Relaxed crystal structures

K2PdBr5 (P4/mmm), relaxed in r2SCAN+rVV10:
{"group": "P4/mmm", "cell": {"a": 7.338, "c": 9.383}, "sites": [["K", "4i", 0, 0.5, 0.2627], ["Pd", "1a", 0, 0, 0], ["Pd", "1d", 0.5, 0.5, 0.5], ["Br", "4j", 0.2413, 0.2413, 0], ["Br", "2g", 0, 0, 0.2615], ["Br", "4k", 0.2661, 0.2661, 0.5]]}

KAgBr3 (C2/m), relaxed in r2SCAN+rVV10:
{"group": "C2/m", "cell": {"a": 12.635, "b": 7.344, "c": 7.61, "beta": 123.22}, "sites": [["K", "4i", 0.2393, 0, 0.7323], ["Ag", "2a", 0, 0, 0], ["Ag", "2d", 0, 0.5, 0.5], ["Br", "4i", 0.2397, 0, 0.1645], ["Br", "8j", 0.0395, 0.2534, 0.297]]}

K2SbBr6 (P21/c), relaxed in r2SCAN+rVV10:
{"group": "P2_1/c", "cell": {"a": 7.383, "b": 7.517, "c": 12.777, "beta": 124.9}, "sites": [["K", "4e", 0.2682, 0.0582, 0.7522], ["Sb", "2a", 0, 0, 0], ["Br", "4e", 0.1879, 0.0009, 0.2523], ["Br", "4e", 0.2351, 0.7081, 0.0281], ["Br", "4e", 0.3264, 0.2095, 0.0353]]}

K2PtBr5 (Cmcm), relaxed in r2SCAN+rVV10:
{"group": "Cmcm", "cell": {"a": 11.144, "b": 8.778, "c": 10.456}, "sites": [["K", "8g", 0.2295, 0.2479, 0.25], ["Pt", "4a", 0, 0, 0], ["Br", "4c", 0, 0.9538, 0.25], ["Br", "8e", 0.2223, 0, 0], ["Br", "8f", 0, 0.2803, 0.0347]]}

K2PdBr5 (C2/m), relaxed in r2SCAN+rVV10:
{"group": "C2/m", "cell": {"a": 10.229, "b": 10.555, "c": 9.324, "beta": 90.75}, "sites": [["K", "8j", 0.2475, 0.2392, 0.2387], ["Pd", "2a", 0, 0, 0], ["Pd", "2d", 0, 0.5, 0.5], ["Br", "4g", 0, 0.2306, 0], ["Br", "4h", 0, 0.2632, 0.5], ["Br", "4i", 0.2348, 0, 0.9629], ["Br", "4i", 0.2569, 0, 0.5241], ["Br", "4i", 0.4688, 0, 0.2371]]}
